Relaxed surfaces of RbAu2Ag3 (P6/mmm)

Miller indices refer to the conventional cell with roughly a = 5.8 Å, c = 4.5 Å. A slab's termination, or an adsorbate's site, needn't be the most stable one. Unless it was free, the lattice is the bulk crystal's, which may come from another functional.

A (10-10) slab (18 Ag, 12 Au and 6 Rb atoms), relaxed in r2SCAN:
36
Lattice="7.397 0 0 1.9901 7.1243 0 0 0 31.2085" pbc="T T F"
Rb 0.011 0.014 7.908
Ag 3.699 0.022 8.197
Au 6.959 5.23 9.707
Au 2.428 1.88 9.79
Ag 4.966 0.86 10.502
Ag 7.268 2.638 10.521
Ag 2.103 4.5 10.529
Ag 4.444 6.242 10.503
Au 4.675 3.548 11.075
Au 0.024 0.015 11.45
Ag 5.974 1.837 13.04
Ag 3.414 5.286 13.042
Rb 7.002 5.306 13.016
Rb 2.389 1.819 13.104
Au 9.36 7.102 14.65
Au 4.73 3.59 14.849
Ag 4.872 0.891 15.604
Ag 7.255 2.623 15.593
Ag 2.168 4.453 15.604
Ag 4.479 6.283 15.615
Au 7.003 5.315 16.36
Au 2.374 1.803 16.558
Rb 9.345 7.086 18.104
Rb 4.732 3.599 18.193
Ag 8.32 3.62 18.167
Ag 5.76 7.068 18.169
Au 2.323 1.766 19.758
Au 7.059 5.358 20.134
Ag 4.778 0.921 20.707
Ag 7.29 2.663 20.706
Ag 2.234 4.405 20.679
Ag 4.466 6.267 20.687
Au 9.306 7.026 21.418
Au 4.775 3.675 21.502
Ag 6.045 1.759 23.011
Rb 2.336 1.767 23.3

A (10-10) slab (9 Ag, 6 Au and 3 Rb atoms), relaxed in r2SCAN with the first 6 atoms held:
18
Lattice="4.4718 0 0 0 5.8922 0 0 0 29.5075" pbc="T T F"
Au 0 0 13.053
Ag 2.236 1.473 13.903
Ag 2.236 4.419 13.903
Au 0 2.946 14.754
Rb 0 0 16.455
Ag 2.236 2.946 16.455
Au 0 2.946 8.211
Ag 2.236 1.472 8.776
Ag 2.236 4.42 8.776
Au 0 0 9.502
Ag 2.236 0 11.314
Rb 0 2.946 11.381
Au 0 2.946 18.23
Ag 2.236 1.492 19.017
Ag 2.236 4.4 19.017
Au 0 0 19.844
Ag 2.236 0 21.452
Rb 0 2.946 21.816

A (20-21) slab (30 Ag, 20 Au and 10 Rb atoms), relaxed in r2SCAN:
60
Lattice="10.7102 0 0 -3.2416 11.3299 0 0 0 26.9804" pbc="T T F"
Rb 7.188 11.239 7.633
Au 3.625 4.069 8.925
Au 1.987 9.788 8.872
Ag 0.992 3.263 9.122
Ag -0.672 9.079 9.133
Ag 7.135 0.545 9.18
Ag 6.354 3.321 9.151
Ag 5.499 6.2 9.161
Ag 4.695 8.955 9.189
Au 9 2.578 9.434
Au 7.362 8.23 9.44
Rb 1.825 6.653 9.612
Rb 3.686 1.045 10.012
Au 7.531 5.217 10.818
Au 5.854 10.863 10.908
Ag 0.258 1.588 11.244
Ag -0.561 4.436 11.224
Ag -1.383 7.266 11.224
Ag -2.192 10.108 11.243
Ag 4.865 4.465 11.383
Ag 3.191 10.091 11.358
Au 2.119 3.721 11.638
Au 0.5 9.283 11.678
Rb 7.488 2.168 12.397
Rb 5.849 7.775 12.402
Au 0.551 6.297 12.944
Au 2.129 0.597 13.049
Ag 3.958 2.676 13.478
Ag 3.17 5.504 13.49
Ag 8.525 5.504 13.49
Ag 2.383 8.331 13.502
Ag 1.549 11.168 13.49
Ag 6.904 11.168 13.49
Au 4.211 10.41 13.932
Au 5.789 4.71 14.036
Rb 0.491 3.232 14.579
Rb -1.147 8.839 14.584
Au 5.84 1.724 15.303
Au 4.221 7.286 15.343
Ag 3.149 0.916 15.622
Ag 1.475 6.542 15.598
Ag 8.532 0.899 15.738
Ag 6.082 9.419 15.736
Ag 7.724 3.742 15.757
Ag 6.902 6.571 15.756
Au 0.486 0.144 16.072
Au -1.19 5.79 16.162
Rb 2.654 9.962 16.968
Rb 4.516 4.354 17.368
Au 9.689 2.777 17.541
Au 8.051 8.429 17.547
Ag 7.012 1.928 17.847
Ag 1.646 2.052 17.792
Ag 0.842 4.807 17.82
Ag -0.014 7.686 17.829
Ag -0.794 10.462 17.8
Ag 5.349 7.744 17.858
Au 4.354 1.219 18.108
Au 2.716 6.939 18.055
Rb 6.621 11.098 19.348

A (11-21) slab (30 Ag, 20 Au and 10 Rb atoms), relaxed in r2SCAN:
60
Lattice="7.397 0 0 -0.7133 14.7768 0 0 0 28.201" pbc="T T F"
Ag -0.551 14.646 8.323
Rb 4.903 2.365 8.434
Rb 4.671 9.651 8.569
Ag 1.204 2.267 9.25
Au -0.171 4.751 9.297
Ag 4.758 5.92 9.254
Au 2.277 7.276 9.256
Ag 1.016 9.701 9.262
Au -0.452 12.089 9.278
Ag 4.518 13.455 9.256
Au 1.995 14.699 9.32
Ag 2.459 4.643 10.309
Ag 2.199 12.061 10.328
Au 2.823 2.162 11.563
Au 5 4.456 11.593
Rb -0.029 7.069 11.604
Au 2.466 9.549 11.611
Au 4.686 11.858 11.569
Ag 0.198 3.316 11.678
Ag 3.705 7.013 11.652
Ag -0.144 10.71 11.657
Rb -0.324 14.417 11.712
Ag 3.408 14.424 11.682
Ag 4.916 9.414 12.847
Ag 5.266 2.031 12.873
Ag 2.885 0.791 14.1
Au 0.369 2.032 14.127
Rb 2.703 4.472 14.1
Ag 6.402 4.472 14.1
Au 5.038 6.913 14.074
Ag 2.521 8.154 14.101
Au 0.01 9.398 14.074
Rb 2.347 11.861 14.1
Ag 6.045 11.861 14.1
Au 4.683 14.324 14.127
Ag 0.14 6.914 15.328
Ag -0.223 14.307 15.354
Ag 1.702 1.932 16.549
Ag 5.209 5.629 16.523
Ag 1.286 9.298 16.519
Rb 5.018 9.305 16.489
Ag 4.837 13.012 16.544
Rb 5.435 1.876 16.597
Au 0.407 4.489 16.608
Au 2.584 6.783 16.638
Au 0.008 11.864 16.632
Au 2.228 14.173 16.59
Ag 2.948 4.302 17.892
Ag 2.495 11.661 17.873
Au 3.13 1.669 18.945
Ag 0.649 3.025 18.947
Au 5.577 4.194 18.904
Au 2.699 9.023 18.881
Ag 0.176 10.267 18.945
Au 5.145 11.633 18.923
Ag 3.678 14.02 18.939
Ag 4.203 6.678 18.951
Rb 0.023 14.071 19.632
Rb 0.504 6.579 19.767
Ag 5.245 9.076 19.877

A (11-20) slab (15 Ag, 10 Au and 5 Rb atoms), relaxed in r2SCAN:
30
Lattice="4.4718 0 0 0 10.2056 0 0 0 30.6306" pbc="T T F"
Ag 2.236 7.843 8.07
Rb 0 5.019 9.065
Ag 2.236 0.054 9.502
Au 0 8.585 9.456
Au 0 1.587 9.68
Ag 2.236 2.575 10.901
Ag 2.236 7.632 10.885
Au 0 3.44 12.295
Ag 2.236 5.095 12.303
Au 0 6.754 12.275
Rb 0 10.176 12.459
Ag 2.236 2.576 13.844
Ag 2.236 7.597 13.831
Au 0 1.708 15.315
Rb 0 5.084 15.315
Au 0 8.446 15.315
Ag 2.236 10.184 15.315
Ag 2.236 2.576 16.787
Ag 2.236 7.597 16.799
Rb 0 10.176 18.172
Au 0 3.44 18.335
Ag 2.236 5.095 18.328
Au 0 6.754 18.355
Ag 2.236 2.575 19.729
Ag 2.236 7.632 19.746
Au 0 1.587 20.951
Ag 2.236 0.054 21.129
Au 0 8.585 21.174
Rb 0 5.019 21.566
Ag 2.236 7.843 22.561

A (21-31) slab (36 Ag, 24 Au and 12 Rb atoms), relaxed in r2SCAN:
72
Lattice="10.7102 0 0 -4.2269 14.1773 0 0 0 26.5259" pbc="T T F"
Ag 6.716 11.974 8.056
Rb 5.016 3.631 8.325
Rb 2.89 10.678 8.312
Au 4.578 13.627 8.5
Au 6.778 6.579 8.594
Ag 6.226 0.123 8.9
Ag 4.141 7.187 8.915
Ag 0.922 0.281 8.998
Ag -1.223 7.264 8.983
Au 3.582 0.682 9.506
Au 1.458 7.708 9.48
Ag -0.303 9.818 9.822
Ag 1.766 2.778 9.855
Au -1.988 12.055 9.907
Au 0.067 5.048 10.039
Rb 8.952 2.215 10.257
Rb 6.924 9.211 10.428
Ag 2.735 5.438 10.584
Ag 0.604 12.553 10.602
Ag 6.007 12.588 10.694
Ag 8.122 5.552 10.758
Au 3.274 13.196 11.132
Au 5.385 6.126 11.179
Ag 5.601 1.14 11.449
Ag 3.47 8.225 11.451
Au 3.733 3.193 11.809
Au 1.635 10.292 11.796
Ag 6.381 3.823 12.344
Ag 4.287 10.9 12.323
Rb 2.123 0.224 12.426
Ag 1.002 3.808 12.396
Rb -0.008 7.331 12.45
Ag -1.092 10.918 12.375
Au 9.015 4.346 13.117
Au 6.927 11.451 13.084
Ag 5.134 13.604 13.204
Ag 7.197 6.471 13.322
Au 7.543 1.55 13.409
Au 5.404 8.623 13.442
Ag 4.846 2.089 14.13
Rb 3.725 5.673 14.1
Rb 1.629 12.743 14.076
Ag -0.533 2.073 14.181
Ag -2.666 9.174 14.203
Ag 2.712 9.156 14.151
Au 2.115 2.704 14.717
Au -0.015 9.783 14.73
Ag 0.246 4.757 15.077
Ag -1.849 11.849 15.075
Au -3.764 13.948 15.347
Au -1.653 6.878 15.394
Ag 8.436 0.345 15.768
Ag 6.324 7.487 15.832
Ag 3.113 0.459 15.942
Ag 1.016 7.521 15.924
Rb 5.407 10.863 16.098
Rb 7.606 3.682 16.269
Au 5.781 0.848 16.487
Au 3.609 8.019 16.619
Ag 4.082 3.118 16.671
Ag 1.924 10.256 16.704
Au 2.265 5.214 17.02
Au 0.163 12.366 17.046
Ag 4.925 5.616 17.528
Ag 2.844 12.81 17.543
Ag -0.378 5.774 17.626
Ag -2.52 12.887 17.611
Au 5.553 13.496 17.932
Au 7.753 6.448 18.026
Rb 0.832 2.265 18.201
Rb -1.269 9.397 18.214
Ag 5.615 8.1 18.47

A (30-31) slab (42 Ag, 28 Au and 14 Rb atoms), relaxed in r2SCAN:
84
Lattice="11.7845 0 0 2.9461 14.3532 0 0 0 27.0287" pbc="T T F"
Ag 2.954 1.846 8.116
Rb 5.956 4.021 8.377
Rb 11.71 4.013 8.371
Ag 10.331 11.271 8.837
Ag 13.239 11.271 8.831
Au 2.959 8.904 8.93
Au 8.848 8.877 8.929
Ag 4.425 11.304 8.857
Ag 7.368 11.277 8.853
Au 5.915 13.577 8.898
Au 11.791 13.575 9.05
Ag 8.844 6.234 9.591
Ag 2.959 6.261 9.56
Rb 5.897 8.289 10.108
Rb 11.796 8.275 10.099
Au 2.929 3.59 10.232
Au 2.892 13.198 10.248
Au 8.871 13.197 10.243
Ag 1.443 1.165 10.344
Ag 7.398 1.191 10.333
Ag 10.275 1.2 10.335
Ag 4.452 1.183 10.355
Au 8.83 3.551 10.358
Ag 2.942 10.531 11.211
Ag 8.844 10.533 11.207
Au 11.789 2.993 11.841
Au 5.909 2.991 11.853
Ag 1.481 5.347 11.867
Ag 4.415 5.34 11.866
Ag 7.343 5.381 11.875
Ag 10.341 5.376 11.873
Au 2.947 7.769 11.929
Au 8.844 7.783 11.914
Rb 5.888 12.545 11.969
Rb 11.778 12.512 12.024
Ag 5.881 0.26 12.736
Ag 11.792 0.265 12.732
Au 5.87 7.166 13.381
Au 11.815 7.178 13.375
Rb 2.946 2.366 13.514
Rb 8.838 2.366 13.514
Ag 4.419 9.542 13.514
Ag 7.351 9.538 13.499
Ag 10.311 9.542 13.514
Ag 13.272 9.547 13.53
Au 2.968 11.918 13.648
Au 8.808 11.906 13.654
Ag 5.884 4.466 14.297
Ag 11.796 4.471 14.293
Rb 8.845 6.572 15.005
Rb 2.951 6.54 15.06
Au 5.891 11.315 15.099
Au 11.779 11.302 15.115
Au 5.888 1.738 15.187
Au 11.768 1.74 15.175
Ag 4.423 13.745 15.163
Ag 7.357 13.737 15.162
Ag 10.282 13.708 15.156
Ag 13.28 13.704 15.153
Ag 5.896 8.553 15.818
Ag 11.779 8.551 15.822
Au 8.846 1.18 16.671
Ag 1.441 3.548 16.674
Ag 7.401 3.531 16.693
Ag 10.279 3.54 16.696
Ag 4.449 3.566 16.685
Au 2.963 1.141 16.797
Au 5.946 5.886 16.781
Au 11.752 5.887 16.785
Rb 2.941 10.796 16.92
Rb 8.827 10.809 16.93
Ag 11.779 12.851 17.438
Ag 5.88 12.824 17.469
Au 8.832 5.51 17.979
Au 2.923 5.507 18.131
Au 5.88 10.18 18.099
Au 11.775 10.208 18.099
Ag 4.413 7.781 18.172
Ag 7.384 7.814 18.198
Ag 10.291 7.814 18.191
Ag 13.255 7.807 18.175
Rb 5.966 0.718 18.657
Rb 11.721 0.71 18.651
Ag 2.939 2.885 18.913

A (21-30) slab (36 Ag, 24 Au and 12 Rb atoms), relaxed in r2SCAN:
72
Lattice="8.9437 0 0 0 15.5894 0 0 0 27.4721" pbc="T T F"
Rb 0.003 15.42 7.802
Ag 2.246 8.117 8.076
Ag 2.304 10.727 8.932
Au 8.929 12.146 8.94
Au 4.492 12.329 8.933
Ag 2.262 2.631 8.995
Ag 6.679 2.588 8.986
Ag 6.646 10.658 9.03
Au 8.919 9.148 9.279
Rb 8.865 5.61 9.397
Au 4.498 9.026 9.396
Rb 4.498 5.522 9.528
Ag 2.205 13.373 9.995
Ag 6.746 13.396 9.988
Au 4.471 2.039 10.502
Au -0.001 2.262 10.486
Ag 2.191 8.327 10.835
Ag 6.754 8.427 10.842
Ag 2.167 0.514 10.887
Ag 6.779 0.516 10.914
Au 4.472 14.571 11.027
Au 0.004 14.43 11.295
Ag 2.282 3.331 11.732
Ag 6.661 3.324 11.735
Rb 8.941 11.105 11.987
Rb 4.478 11.2 11.961
Au 4.48 7.793 12.301
Au 8.937 7.696 12.372
Ag 2.273 6.1 12.647
Ag 6.672 6.111 12.651
Au 8.943 4.5 12.793
Ag 2.319 13.931 12.874
Ag 6.628 13.924 12.874
Au 4.474 4.432 13.016
Rb 4.474 1.066 13.737
Rb 0.002 1.161 13.735
Ag 2.238 8.919 13.71
Ag 6.71 8.897 13.762
Au 0.002 13.384 14.456
Ag 2.156 3.893 14.598
Ag 6.791 3.886 14.598
Au 4.471 13.316 14.679
Ag 2.2 11.705 14.821
Ag 6.745 11.716 14.825
Au 4.466 10.121 15.1
Au 0.008 10.023 15.171
Rb 0.006 6.616 15.512
Rb 4.469 6.712 15.485
Ag 2.19 14.493 15.737
Ag 6.753 14.485 15.74
Au 4.476 3.387 16.177
Au 0 3.245 16.445
Ag 2.307 1.711 16.559
Ag 6.639 1.713 16.585
Ag 2.282 9.39 16.63
Ag 6.663 9.489 16.637
Au 8.943 0.188 16.971
Au 4.471 15.554 16.986
Ag 2.274 4.421 17.484
Ag 6.677 4.443 17.477
Rb 0.026 12.294 17.944
Au 0.026 8.791 18.076
Rb 4.393 12.206 18.075
Au 4.447 8.668 18.193
Ag 2.175 7.159 18.442
Au 0.02 5.488 18.539
Au 4.458 5.671 18.532
Ag 6.776 7.09 18.541
Ag 2.207 15.228 18.486
Ag 6.734 15.185 18.477
Ag 6.717 9.7 19.396
Rb 4.475 2.396 19.67
